Relaxed point defects in ZnSe (P63mc)

Each is one defect in a periodic cell, named by the atoms that it adds and removes. Nearby atoms may have rearranged, and its site needn't be the most stable one. Unless it was free, the lattice is the bulk crystal's, which may come from another functional.

Li in place of one Zn atom (LiSe48Zn47, charge -1), relaxed in r2SCAN:
96
Lattice="0 0 13.1396 12.0008 6.9287 0 0 13.8573 0" pbc="T T T"
Zn 1.956 5.771 0.012
Zn 5.991 5.769 0.023
Zn 9.977 5.805 0.01
Zn 3.996 9.24 0.03
Zn 8.014 9.204 0.01
Li 11.997 9.241 0.034
Zn 2.014 12.732 0.013
Zn 6.006 12.7 0.024
Zn 10.031 12.7 0.014
Zn 3.974 16.132 0.012
Zn 7.994 16.166 0.035
Zn 11.994 16.175 0.021
Se 0.005 2.311 2.514
Se 1.996 5.78 2.488
Se 5.997 5.774 2.485
Se 9.996 5.777 2.484
Se 0 9.246 2.483
Se 4.001 9.241 2.489
Se 8.004 9.23 2.487
Se 2.01 12.707 2.49
Se 6.01 12.704 2.486
Se 10.011 12.708 2.488
Se 4.002 16.16 2.486
Se 8.002 16.17 2.493
Zn 1.968 1.173 3.328
Zn 0.006 4.58 3.328
Zn 3.992 4.613 3.3
Zn 8.004 4.627 3.306
Zn 1.998 8.08 3.306
Zn 6.007 8.088 3.306
Zn 10.039 8.102 3.322
Zn 8.014 11.541 3.299
Zn 0.003 11.561 3.3
Zn 4.002 11.555 3.305
Zn 5.996 15.017 3.308
Zn 10.005 15.01 3.306
Se 3.991 4.621 5.765
Se 7.995 4.618 5.769
Se 1.997 8.085 5.769
Se 5.994 8.078 5.768
Se 9.988 8.082 5.79
Se 3.995 11.548 5.768
Se 7.997 11.547 5.764
Se 11.995 11.552 5.793
Se 2.004 15.009 5.793
Se 5.999 15.007 5.77
Se 9.994 15.017 5.769
Se 11.998 18.473 5.764
Zn 4.003 2.311 6.602
Zn 1.993 5.775 6.608
Zn 5.992 5.768 6.6
Zn 10 5.772 6.599
Zn 3.998 9.239 6.596
Zn 7.992 9.238 6.603
Zn 11.995 9.234 6.63
Zn 1.993 12.7 6.606
Zn 5.998 12.697 6.6
Zn 9.995 12.706 6.601
Zn 7.994 16.167 6.602
Zn 11.996 16.166 6.6
Se 10.001 19.627 9.049
Se 0.003 2.307 9.079
Se 4.008 2.314 9.051
Se 2.007 5.778 9.057
Se 5.998 5.779 9.059
Se 0.001 9.247 9.058
Se 4 9.241 9.054
Se 8 9.242 9.052
Se 2.002 12.699 9.054
Se 6.004 12.706 9.059
Se 9.996 12.707 9.052
Se 8.005 16.171 9.06
Zn 4.001 4.618 9.904
Zn 8 4.625 9.893
Zn 1.998 8.085 9.892
Zn 6.004 8.091 9.892
Zn 9.993 8.074 9.927
Zn 8.003 11.544 9.9
Zn 0.002 11.557 9.902
Zn 4.002 11.552 9.893
Zn 11.998 11.56 9.927
Zn 2.019 15.007 9.928
Zn 6.003 15.019 9.894
Zn 10.005 15.012 9.894
Se 2.003 8.101 12.347
Se 5.976 8.082 12.346
Se 9.979 8.073 12.338
Se 4.009 11.534 12.347
Se 11.992 11.569 12.338
Se 2.011 14.998 12.338
Se 6.014 15.011 12.348
Se 9.985 15.029 12.349
Se 7.984 18.458 12.346
Se 3.993 4.617 12.359
Se 7.998 11.544 12.355
Se 11.996 18.481 12.356

Cu in place of one Zn atom (CuSe48Zn47, charge -1), relaxed in r2SCAN:
96
Lattice="0 0 13.1396 12.0008 6.9287 0 0 13.8573 0" pbc="T T T"
Zn 1.943 5.754 0.016
Zn 5.99 5.764 0.019
Zn 9.986 5.82 0.014
Zn 3.996 9.233 0.021
Zn 8.038 9.212 0.016
Zn 1.999 12.745 0.012
Zn 6.004 12.689 0.022
Zn 10.038 12.687 0.013
Zn 3.962 16.139 0.021
Zn 7.989 16.17 0.023
Zn 11.996 16.171 0.018
Cu 11.994 9.237 0.053
Se 0.004 2.31 2.463
Se 3.999 2.31 2.493
Se 1.997 5.768 2.49
Se 6.008 5.781 2.487
Se 10.006 5.786 2.489
Se 0.003 9.245 2.486
Se 3.997 9.238 2.488
Se 8.009 9.239 2.49
Se 2.007 12.711 2.488
Se 6.004 12.709 2.489
Se 10.011 12.701 2.488
Se 8.011 16.171 2.49
Zn 1.964 1.182 3.312
Zn 0 4.569 3.315
Zn 4.005 4.617 3.306
Zn 8.018 4.631 3.307
Zn 1.996 8.073 3.306
Zn 6.007 8.098 3.309
Zn 10.046 8.112 3.316
Zn 0.003 11.564 3.308
Zn 3.999 11.552 3.307
Zn 8.012 11.551 3.304
Zn 5.998 15.028 3.309
Zn 10.012 15.001 3.308
Se 1.995 1.158 5.784
Se 3.994 4.615 5.773
Se 8.003 4.621 5.773
Se 1.999 8.085 5.772
Se 5.997 8.077 5.775
Se 9.999 8.087 5.788
Se 3.994 11.548 5.773
Se 8.002 11.548 5.771
Se 11.999 11.543 5.787
Se 5.997 15.006 5.774
Se 9.993 15.011 5.773
Se 11.999 18.471 5.774
Zn 3.992 2.303 6.607
Zn 1.99 5.775 6.606
Zn 5.997 5.761 6.6
Zn 10.004 5.78 6.604
Zn 3.998 9.237 6.597
Zn 7.997 9.238 6.607
Zn 11.999 9.235 6.648
Zn 1.991 12.711 6.606
Zn 6.001 12.69 6.601
Zn 10.003 12.699 6.606
Zn 7.991 16.171 6.598
Zn 11.998 16.158 6.6
Se 0.003 2.315 9.09
Se 3.999 2.313 9.063
Se 2.007 5.774 9.061
Se 6.004 5.781 9.06
Se 10.003 5.774 9.059
Se 0.003 9.242 9.059
Se 3.996 9.238 9.056
Se 8.007 9.242 9.061
Se 2.004 12.703 9.061
Se 6.003 12.708 9.061
Se 9.999 12.702 9.061
Se 8.008 16.17 9.057
Zn 2.003 1.156 9.945
Zn 0.001 4.631 9.941
Zn 4.006 4.619 9.902
Zn 8.007 4.624 9.888
Zn 2 8.08 9.891
Zn 6.003 8.098 9.887
Zn 10.008 8.08 9.941
Zn 4.002 11.548 9.889
Zn 8.004 11.55 9.9
Zn 0.001 11.557 9.896
Zn 6 15.026 9.887
Zn 10.008 15.006 9.889
Se 7.995 4.616 12.343
Se 1.998 8.085 12.347
Se 5.997 8.081 12.345
Se 3.998 11.542 12.344
Se 5.998 15.006 12.344
Se 9.991 15.019 12.345
Se 1.964 1.174 12.365
Se 3.985 4.614 12.355
Se 10.032 8.102 12.361
Se 8.006 11.544 12.353
Se 11.991 11.508 12.36
Se 11.993 18.482 12.351

Cu in place of one Zn atom (CuSe48Zn47, atomic moments summing to 0.8 μB), relaxed in r2SCAN:
96
Lattice="0 0 13.1396 12.0008 6.9287 0 0 13.8573 0" pbc="T T T"
Zn 3.982 2.314 0.034
Zn 1.996 5.772 0.038
Zn 6.005 5.774 0.035
Zn 9.988 5.789 0.031
Zn 8.031 9.208 0.034
Zn 3.996 9.251 0.037
Zn 1.965 12.739 0.037
Zn 6.005 12.69 0.034
Zn 10.021 12.66 0.037
Zn 7.99 16.158 0.032
Zn 11.999 16.161 0.032
Cu 11.985 9.236 0.061
Se 3.994 2.311 2.495
Se 2.004 5.769 2.499
Se 6.006 5.78 2.493
Se 9.999 5.782 2.493
Se 0.001 9.246 2.493
Se 3.994 9.241 2.495
Se 8.006 9.235 2.495
Se 11.987 9.236 2.48
Se 2.001 12.717 2.495
Se 6.005 12.708 2.494
Se 10.018 12.692 2.496
Se 8.007 16.167 2.491
Zn 1.978 1.175 3.33
Zn 0.014 4.589 3.338
Zn 4.009 4.618 3.318
Zn 8.01 4.626 3.313
Zn 1.994 8.078 3.318
Zn 6.001 8.094 3.316
Zn 10.021 8.095 3.335
Zn 8.011 11.548 3.31
Zn -0.001 11.564 3.314
Zn 4.004 11.55 3.317
Zn 5.998 15.026 3.316
Zn 10.01 15.003 3.316
Se 1.996 1.157 5.787
Se 3.993 4.616 5.78
Se 7.996 4.62 5.774
Se 1.997 8.082 5.779
Se 5.995 8.079 5.778
Se 9.987 8.08 5.792
Se 3.989 11.546 5.779
Se 7.999 11.549 5.773
Se 11.999 11.543 5.795
Se 5.993 15.007 5.779
Se 9.988 15.007 5.778
Se 11.996 18.471 5.778
Zn 3.993 2.308 6.611
Zn 1.995 5.774 6.613
Zn 5.996 5.766 6.603
Zn 9.994 5.769 6.603
Zn 3.994 9.234 6.603
Zn 7.99 9.242 6.608
Zn 11.993 9.228 6.617
Zn 1.988 12.708 6.609
Zn 5.997 12.692 6.6
Zn 9.996 12.696 6.61
Zn 7.988 16.172 6.6
Zn 11.995 16.156 6.599
Se 3.996 2.313 9.069
Se 2.006 5.773 9.069
Se 6.005 5.78 9.063
Se 9.997 5.777 9.061
Se 0.002 9.243 9.062
Se 3.997 9.24 9.066
Se 8.003 9.237 9.066
Se 11.994 9.238 9.072
Se 2.003 12.713 9.071
Se 6.007 12.708 9.063
Se 10.012 12.695 9.073
Se 8.006 16.169 9.062
Zn 1.991 1.168 9.916
Zn 0.012 4.615 9.924
Zn 4.008 4.621 9.896
Zn 8.003 4.623 9.891
Zn 1.998 8.081 9.89
Zn 6.001 8.092 9.892
Zn 10 8.078 9.925
Zn 4.007 11.549 9.884
Zn 8.005 11.546 9.89
Zn 5.999 15.024 9.885
Zn 10.007 15.007 9.886
Zn 11.998 18.489 9.884
Se 2.003 8.086 12.35
Se 8.005 11.527 12.349
Se 3.981 11.574 12.348
Se 5.985 15.005 12.347
Se 7.997 18.462 12.349
Se 11.987 18.479 12.347
Se 1.956 1.211 12.359
Se 0.04 4.571 12.365
Se 4.009 4.627 12.353
Se 5.997 8.093 12.351
Se 10.033 8.083 12.36
Se 10.005 14.982 12.351

P in place of one Se atom (PSe23Zn24, charge +1), relaxed in r2SCAN:
48
Lattice="8.0005 0 -6.5698 -4.0003 6.9287 -6.5698 4.0003 6.9287 6.5698" pbc="T T T"
Zn 4.01 4.682 -9.823
Zn 1.65 7.901 -9.676
Se 3.985 4.612 -7.377
Se 2.05 8.075 -7.351
Se 6.01 8.096 -7.378
Zn 4.004 2.308 -6.554
Zn 5.978 5.789 -6.573
Zn 6.003 12.68 -6.6
Zn 1.993 5.749 -6.547
Zn 0.025 9.196 -6.514
Zn 4.059 9.242 -6.509
P 8.589 2.875 -4.203
Se 3.995 2.349 -4.095
Se 2.016 5.758 -4.104
Se -2.055 5.898 -4.11
Se 5.917 5.86 -4.105
Se 0.217 9.104 -4.074
Se 4.031 9.258 -4.055
Se 8.002 9.276 -4.077
Se 5.987 12.706 -4.116
Zn -0.048 4.72 -3.363
Zn -1.934 8.24 -3.284
Zn 0.03 11.37 -3.26
Zn 3.939 11.56 -3.26
Zn 1.988 1.196 -3.215
Zn 3.987 4.652 -3.234
Zn 2.143 7.996 -3.158
Zn 6.014 8.129 -3.208
Zn 7.521 4.499 -3.002
Zn 10.028 8.635 -3.014
Se -0.088 4.646 -0.935
Se 2.005 1.172 -0.795
Se 4.012 4.576 -0.796
Se 6.005 8.089 -0.772
Se -0.015 11.509 -0.81
Se 3.973 11.559 -0.803
Se 7.924 4.648 -0.663
Se 2.02 7.986 -0.702
Se 10.081 8.125 -0.687
Zn 1.934 5.619 -0.039
Zn 0.021 9.198 0.017
Zn 3.988 9.242 -0.007
Zn 1.959 12.713 0.012
Zn 0.092 2.452 0.124
Zn 5.917 5.811 0.108
Se 1.784 4.956 2.356
Se 5.913 5.815 2.542
Se 4.026 9.287 2.456

P in place of one Se atom (PSe23Zn24, charge +3), relaxed in r2SCAN:
48
Lattice="8.0005 0 -6.5698 -4.0003 6.9287 -6.5698 4.0003 6.9287 6.5698" pbc="T T T"
Zn 3.982 4.593 -9.754
Zn 1.56 7.786 -9.641
Se 4.019 4.604 -7.33
Se 1.995 8.017 -7.326
Se 5.987 8.127 -7.337
Zn 3.954 9.249 -6.554
Zn 5.952 12.585 -6.57
Zn 3.989 2.3 -6.544
Zn 2.013 5.709 -6.489
Zn 0.01 9.2 -6.519
Zn 8.002 9.241 -6.465
Zn 5.818 5.924 -6.381
P 8.049 3.423 -5.131
Se 4.061 2.369 -4.099
Se -2.032 5.739 -4.08
Se 0 9.294 -4.085
Se 3.974 9.263 -4.116
Se 6.018 12.651 -4.108
Se 1.992 5.777 -4.026
Se 5.838 5.934 -3.979
Se 7.997 9.25 -4.037
Zn 0.007 4.532 -3.694
Zn 2.013 8.115 -3.266
Zn 3.996 11.523 -3.253
Zn 3.962 4.626 -3.152
Zn 7.885 4.905 -3.25
Zn 9.971 8.129 -3.219
Zn 5.961 8.222 -3.19
Zn 0.08 11.585 -3.182
Zn -1.51 7.809 -3.056
Se 2.166 0.985 -0.894
Se 7.955 4.569 -0.879
Se 9.952 7.978 -0.781
Se 1.948 8.074 -0.81
Se 6.015 8.056 -0.767
Se 0.004 11.517 -0.759
Se 4.056 11.454 -0.794
Se 3.964 4.573 -0.738
Se -0.108 4.594 -0.42
Zn 0.109 1.728 -0.094
Zn 5.992 5.744 0.011
Zn 3.998 9.149 0.004
Zn 2.055 12.569 -0.005
Zn 2.14 5.88 0.142
Se 6.038 5.766 2.459
Se 4.016 9.133 2.48
Se 2.064 5.796 2.57
Zn 6.073 8.061 3.227

P in place of one Se atom (PSe23Zn24, charge +2, atomic moments summing to 0.6 μB), loosely relaxed in r2SCAN:
48
Lattice="8.0005 0 -6.5698 -4.0003 6.9287 -6.5698 4.0003 6.9287 6.5698" pbc="T T T"
Zn 4.008 4.66 -9.809
Zn 1.587 7.835 -9.665
Se 3.983 4.61 -7.372
Se 2.046 8.075 -7.358
Se 6.002 8.1 -7.342
Zn 1.997 5.755 -6.551
Zn 5.969 5.782 -6.575
Zn 4.001 2.314 -6.547
Zn -2.031 5.791 -6.542
Zn 0.031 9.2 -6.537
Zn 4.042 9.24 -6.49
Zn 8.02 9.21 -6.535
P 8.713 2.913 -4.265
Se 3.982 2.333 -4.091
Se 2.015 5.757 -4.109
Se 5.923 5.831 -4.107
Se -2.067 5.904 -4.097
Se 0.17 9.116 -4.088
Se 7.986 9.257 -4.07
Se 5.985 12.672 -4.118
Se 4.005 9.243 -4.049
Zn -0.043 4.706 -3.376
Zn 1.963 1.199 -3.216
Zn 3.971 4.635 -3.234
Zn 2.094 7.989 -3.169
Zn 5.991 8.125 -3.193
Zn -1.924 8.196 -3.202
Zn 0.084 11.364 -3.203
Zn 3.942 11.553 -3.242
Zn 7.606 4.607 -3.002
Zn 10.019 8.652 -3.003
Se -0.097 4.651 -0.948
Se 2.006 1.174 -0.788
Se 4.014 4.58 -0.796
Se 6.004 8.085 -0.766
Se -0.015 11.52 -0.786
Se 3.972 11.567 -0.796
Se 7.936 4.647 -0.672
Se 2.009 8.014 -0.719
Se 10.079 8.135 -0.678
Zn 1.933 5.654 -0.132
Zn 10.008 5.773 -0.018
Zn 3.992 9.245 -0.015
Zn 0.089 2.461 0.085
Zn 5.918 5.811 0.11
Se 1.839 4.921 2.286
Se 4.006 9.283 2.445
Se 5.919 5.81 2.544

P in place of one Se atom (PSe47Zn48, charge -1), relaxed in r2SCAN:
96
Lattice="0 0 13.1396 12.0008 6.9287 0 0 13.8573 0" pbc="T T T"
Zn 5.997 5.764 0.033
Zn 3.998 9.235 0.037
Zn 6.002 12.692 0.034
Zn 7.994 16.168 0.037
Zn 11.998 16.163 0.032
Zn 1.98 5.761 0.052
Zn 10.002 5.795 0.065
Zn 8.021 9.224 0.065
Zn 1.994 12.72 0.058
Zn 10.02 12.691 0.059
Zn 3.974 16.148 0.057
Zn 11.999 9.225 0.216
P 0.005 2.308 2.502
Se 1.988 5.772 2.504
Se 6.004 5.774 2.493
Se 10.002 5.797 2.513
Se 0.003 9.248 2.49
Se 3.996 9.24 2.495
Se 8.01 9.228 2.514
Se 2.01 12.715 2.508
Se 6.01 12.704 2.495
Se 10.024 12.707 2.507
Se 3.991 16.156 2.509
Se 8.008 16.172 2.495
Zn 1.862 1.233 3.278
Zn 0.009 4.459 3.267
Zn 3.994 4.612 3.301
Zn 8.02 4.632 3.308
Zn 1.995 8.073 3.307
Zn 6.005 8.094 3.309
Zn 10.141 8.173 3.286
Zn 8.025 11.547 3.301
Zn 0.002 11.569 3.307
Zn 3.997 11.555 3.307
Zn 5.995 15.026 3.306
Zn 10.012 15.005 3.309
Se 0.002 4.617 5.772
Se 3.996 4.61 5.774
Se 2 8.084 5.775
Se 5.998 8.078 5.778
Se 9.993 8.08 5.776
Se 3.994 11.544 5.775
Se 8.002 11.548 5.776
Se 1.997 15.005 5.775
Se 5.996 15.007 5.776
Se 9.993 15.011 5.777
Se 8.004 18.476 5.777
Se 11.998 18.469 5.778
Zn 1.985 5.767 6.594
Zn 5.997 5.761 6.596
Zn 10.005 5.786 6.597
Zn 3.999 9.236 6.599
Zn 8.009 9.234 6.598
Zn 11.999 9.23 6.594
Zn 1.99 12.713 6.598
Zn 6 12.691 6.598
Zn 10.017 12.693 6.594
Zn 3.978 16.151 6.599
Zn 7.991 16.169 6.6
Zn 11.998 16.159 6.597
Se 0.001 2.315 9.061
Se 3.999 2.31 9.064
Se 2.006 5.773 9.06
Se 6.005 5.778 9.062
Se 10.003 5.775 9.062
Se 0.003 9.245 9.062
Se 3.999 9.239 9.064
Se 8.005 9.242 9.064
Se 2.003 12.703 9.062
Se 6.005 12.705 9.065
Se 10.003 12.702 9.06
Se 8.007 16.17 9.065
Zn 1.994 1.158 9.903
Zn 0.002 4.621 9.907
Zn 4.006 4.617 9.896
Zn 8.008 4.626 9.896
Zn 1.999 8.081 9.891
Zn 6.004 8.093 9.894
Zn 10.01 8.085 9.905
Zn 4.003 11.55 9.895
Zn 8.008 11.55 9.902
Zn 0.001 11.56 9.898
Zn 5.999 15.021 9.893
Zn 10.01 15.006 9.891
Se 1.984 1.155 12.347
Se 1.999 8.078 12.349
Se 10.012 8.087 12.347
Se 9.995 15.006 12.349
Se -0.001 4.599 12.351
Se 3.994 4.609 12.354
Se 8.006 4.622 12.354
Se 6.004 8.084 12.353
Se 3.993 11.546 12.351
Se 8.006 11.542 12.359
Se 5.994 15.01 12.351
Se 11.996 18.479 12.356

P in place of one Se atom (PSe47Zn48, atomic moments summing to 0.7 μB), relaxed in r2SCAN:
96
Lattice="0 0 13.1396 12.0008 6.9287 0 0 13.8573 0" pbc="T T T"
Zn 1.984 5.762 0.049
Zn 5.994 5.76 0.028
Zn 10.002 5.791 0.044
Zn 3.995 9.232 0.033
Zn 8.017 9.22 0.048
Zn 1.985 12.72 0.032
Zn 6 12.689 0.027
Zn 10.017 12.686 0.044
Zn 3.974 16.149 0.042
Zn 7.986 16.172 0.028
Zn 11.997 16.156 0.026
Zn 11.995 9.231 0.192
Se 3.987 2.312 2.498
Se 2.004 5.768 2.502
Se 6.012 5.779 2.488
Se 9.99 5.788 2.5
Se 0.008 9.249 2.488
Se 8.011 9.218 2.502
P 11.983 9.228 2.486
Se 3.986 9.26 2.495
Se 6.008 12.705 2.491
Se 10.04 12.666 2.504
Se 1.98 12.752 2.493
Se 8.007 16.148 2.491
Zn 1.901 1.261 3.309
Zn 0.06 4.473 3.305
Zn 4.011 4.621 3.307
Zn 1.996 8.072 3.315
Zn 6.002 8.096 3.313
Zn 10.135 8.147 3.29
Zn 8.019 11.534 3.305
Zn 3.988 11.575 3.316
Zn 5.99 15.025 3.316
Zn 10.025 14.996 3.314
Zn 8.015 18.476 3.312
Zn 11.993 18.5 3.311
Se 1.992 1.164 5.773
Se 0.005 4.613 5.774
Se 3.992 4.615 5.772
Se 8.001 4.62 5.774
Se 1.997 8.081 5.775
Se 5.995 8.078 5.776
Se 9.993 8.08 5.777
Se 7.998 11.547 5.771
Se 3.987 11.55 5.776
Se 5.991 15.009 5.775
Se 9.991 15.005 5.774
Se 11.999 18.469 5.775
Zn 3.983 2.306 6.601
Zn 1.989 5.771 6.603
Zn 5.995 5.76 6.6
Zn 10.003 5.783 6.597
Zn 3.996 9.234 6.601
Zn 8 9.233 6.599
Zn 11.985 9.231 6.614
Zn 1.984 12.718 6.6
Zn 5.997 12.691 6.601
Zn 10.004 12.69 6.598
Zn 7.987 16.173 6.602
Zn 11.996 16.155 6.601
Se 3.999 2.312 9.062
Se 2.007 5.774 9.064
Se 6.004 5.779 9.062
Se 10.005 5.775 9.056
Se 0.002 9.245 9.063
Se 4.001 9.239 9.063
Se 8.008 9.241 9.059
Se 11.999 9.241 9.067
Se 2.005 12.709 9.06
Se 6.005 12.706 9.064
Se 10.003 12.7 9.06
Se 8.009 16.171 9.064
Zn 2 1.164 9.896
Zn 0.004 4.624 9.9
Zn 4.007 4.616 9.893
Zn 8.009 4.628 9.889
Zn 2.002 8.084 9.889
Zn 6.006 8.093 9.89
Zn 10.007 8.079 9.898
Zn 4.005 11.547 9.888
Zn 8.008 11.548 9.895
Zn 0.001 11.562 9.889
Zn 6.001 15.024 9.886
Zn 10.01 15.006 9.889
Se 1.975 1.163 12.344
Se 0.003 4.598 12.347
Se 8.004 4.622 12.348
Se 1.998 8.075 12.348
Se 10.014 8.087 12.344
Se 5.99 15.007 12.346
Se 11.995 18.471 12.35
Se 3.989 4.608 12.352
Se 6.001 8.08 12.351
Se 3.988 11.547 12.35
Se 8.004 11.541 12.356
Se 9.99 15.001 12.351

Ag in place of one Zn atom (AgSe24Zn23, charge -1), relaxed in r2SCAN:
48
Lattice="8.0005 0 -6.5698 -4.0003 6.9287 -6.5698 4.0003 6.9287 6.5698" pbc="T T T"
Zn 4.02 4.648 -9.828
Zn 2.031 8.105 -9.788
Zn 5.998 8.102 -9.781
Se 4.001 4.607 -7.37
Se 2.007 8.061 -7.332
Se 5.991 8.086 -7.327
Ag 7.98 2.286 -6.525
Zn 2.002 5.751 -6.542
Zn 6.01 5.767 -6.541
Zn -0.001 9.203 -6.529
Zn 3.989 9.225 -6.537
Zn 7.985 9.245 -6.545
Se 4.032 2.314 -4.108
Se -1.99 5.801 -4.102
Se 2.033 5.788 -4.088
Se 6.027 5.77 -4.071
Se 0.005 9.242 -4.065
Se 4.016 9.248 -4.073
Se 8 9.264 -4.091
Se 6.007 12.722 -4.072
Se 8.015 2.32 -3.935
Zn 4.023 4.611 -3.253
Zn 0.015 4.66 -3.262
Zn 2.013 8.1 -3.253
Zn 6.016 8.082 -3.254
Zn 9.993 8.075 -3.267
Zn 0.005 11.558 -3.258
Zn 2.048 1.162 -3.25
Zn 8.033 4.611 -3.211
Zn 4.016 11.56 -3.249
Se -0.01 4.736 -0.854
Se 9.866 7.997 -0.862
Se 2.111 1.084 -0.844
Se 3.973 4.597 -0.793
Se 7.958 4.602 -0.756
Se 1.991 8.102 -0.795
Se 5.951 8.07 -0.794
Se 4.009 11.511 -0.789
Se -0.024 11.553 -0.799
Zn 1.966 5.779 0.013
Zn 5.958 5.761 0.032
Zn 9.956 5.771 0.03
Zn 7.982 9.205 -0.003
Zn 2.005 12.696 0.003
Zn 3.977 9.221 0.069
Se 2.008 5.772 2.471
Se 6.007 5.776 2.484
Se 4.015 9.248 2.514

Ag in place of one Zn atom (AgSe24Zn23, charge +1, atomic moments summing to 1.5 μB), relaxed in r2SCAN:
48
Lattice="8.0005 0 -6.5698 -4.0003 6.9287 -6.5698 4.0003 6.9287 6.5698" pbc="T T T"
Zn 4.006 4.628 -9.826
Zn 1.977 8.088 -9.797
Se 4.005 4.615 -7.364
Se 5.979 8.109 -7.364
Se 1.999 8.073 -7.346
Zn 3.991 2.305 -6.543
Ag 7.992 2.296 -6.515
Zn 2.002 5.752 -6.543
Zn 5.978 5.807 -6.524
Zn -0.006 9.226 -6.537
Zn 3.986 9.247 -6.521
Zn 8.001 9.238 -6.549
Zn 6.001 12.664 -6.524
Se 4.003 2.32 -4.085
Se -1.996 5.78 -4.08
Se 2.006 5.782 -4.081
Se 6 5.793 -4.07
Se 0.009 9.241 -4.082
Se 4.006 9.248 -4.074
Se 8.002 9.248 -4.087
Se 6.007 12.717 -4.072
Se 7.992 2.349 -3.942
Zn 0.005 4.626 -3.265
Zn 4.004 4.628 -3.259
Zn -1.982 8.083 -3.256
Zn 2.011 8.09 -3.256
Zn 6.005 8.101 -3.255
Zn 0.007 11.546 -3.258
Zn 4.009 11.554 -3.254
Zn 7.999 4.669 -3.214
Se 2.081 1.063 -0.836
Se 3.986 4.603 -0.801
Se 7.973 4.623 -0.767
Se -0.021 4.735 -0.812
Se 9.905 8.005 -0.841
Se 2.003 8.091 -0.798
Se 5.995 8.068 -0.8
Se 0.001 11.541 -0.797
Se 4.023 11.506 -0.798
Zn 2.01 5.79 0.027
Zn 5.973 5.77 0.036
Zn 4.011 9.217 0.05
Zn 2.031 12.65 0.023
Se 2.007 5.772 2.482
Se 6.004 5.756 2.481
Se 4.016 9.237 2.505
Zn 2.001 8.08 3.282
Zn 6.024 8.053 3.301

Ag in place of one Zn atom (AgSe24Zn23, charge +3), relaxed in r2SCAN:
48
Lattice="8.0005 0 -6.5698 -4.0003 6.9287 -6.5698 4.0003 6.9287 6.5698" pbc="T T T"
Zn 3.997 4.616 -9.83
Zn 1.961 8.069 -9.799
Zn 6.015 8.07 -9.827
Se 4.014 4.618 -7.363
Se 5.984 8.117 -7.364
Se 2.001 8.082 -7.346
Zn 4.001 2.307 -6.546
Ag 7.987 2.309 -6.502
Zn 2.007 5.754 -6.546
Zn 5.987 5.819 -6.522
Zn 0.005 9.249 -6.54
Zn 4 9.26 -6.515
Zn 6.016 12.664 -6.528
Se 3.998 2.316 -4.085
Se -1.998 5.772 -4.075
Se 1.995 5.775 -4.079
Se 5.989 5.792 -4.071
Se 0 9.236 -4.086
Se 3.996 9.241 -4.074
Se 7.992 9.238 -4.084
Se 6.001 12.709 -4.076
Se 7.984 2.347 -3.948
Zn 0.002 4.607 -3.264
Zn 3.994 4.623 -3.262
Zn 1.998 8.079 -3.259
Zn 5.989 8.093 -3.255
Zn 0.002 11.537 -3.261
Zn 3.995 11.545 -3.26
Zn 7.982 4.669 -3.215
Se 2.069 1.079 -0.822
Se 3.987 4.617 -0.804
Se 7.981 4.632 -0.77
Se -0.009 4.733 -0.802
Se 9.93 8.016 -0.837
Se 2.012 8.097 -0.801
Se 6.002 8.071 -0.802
Se 0.008 11.544 -0.796
Se 4.026 11.514 -0.804
Zn 2.026 5.808 0.036
Zn 5.983 5.777 0.031
Zn 0.014 9.245 0.022
Zn 4.027 9.229 0.05
Zn 2.04 12.651 0.02
Se 1.999 5.765 2.49
Se 5.998 5.754 2.479
Se 4.018 9.227 2.507
Zn 6.023 8.04 3.303
Zn 1.994 8.074 3.273

Ag in place of one Zn atom (AgSe24Zn23, atomic moments summing to 0.7 μB), relaxed in r2SCAN:
48
Lattice="8.0005 0 -6.5698 -4.0003 6.9287 -6.5698 4.0003 6.9287 6.5698" pbc="T T T"
Zn 4.019 4.642 -9.821
Zn 2.016 8.104 -9.772
Zn 5.998 8.081 -9.763
Se 4.008 4.619 -7.363
Se 1.981 8.074 -7.325
Se 5.982 8.107 -7.318
Zn 3.998 2.306 -6.547
Ag 7.982 2.291 -6.517
Zn 2 5.752 -6.537
Zn 5.991 5.807 -6.517
Zn -0.027 9.211 -6.509
Zn 3.98 9.247 -6.524
Zn 8 9.238 -6.542
Zn 6.003 12.678 -6.514
Se 4.022 2.311 -4.091
Se -1.993 5.794 -4.09
Se 2.023 5.787 -4.085
Se 6.019 5.776 -4.058
Se -0.006 9.234 -4.058
Se 4.012 9.248 -4.071
Se 8 9.261 -4.087
Se 6.012 12.728 -4.061
Se 8.019 2.324 -3.934
Zn 2.028 1.141 -3.262
Zn 4.015 4.618 -3.255
Zn 0.009 4.656 -3.259
Zn 2.011 8.096 -3.253
Zn 6.014 8.087 -3.255
Zn 0 11.551 -3.26
Zn 8.015 4.62 -3.201
Zn 4.016 11.557 -3.248
Se 9.904 8.005 -0.867
Se 2.077 1.055 -0.845
Se 3.972 4.593 -0.793
Se 7.977 4.631 -0.752
Se -0.04 4.732 -0.842
Se 2.004 8.086 -0.794
Se 5.995 8.061 -0.794
Se -0.005 11.542 -0.802
Se 4.016 11.503 -0.793
Zn 1.975 5.774 0.023
Zn 5.964 5.756 0.046
Zn 2.021 12.658 0.025
Zn 4.009 9.211 0.06
Se 1.998 5.768 2.477
Se 6.005 5.762 2.489
Se 4.016 9.249 2.507
Zn 1.997 8.08 3.274
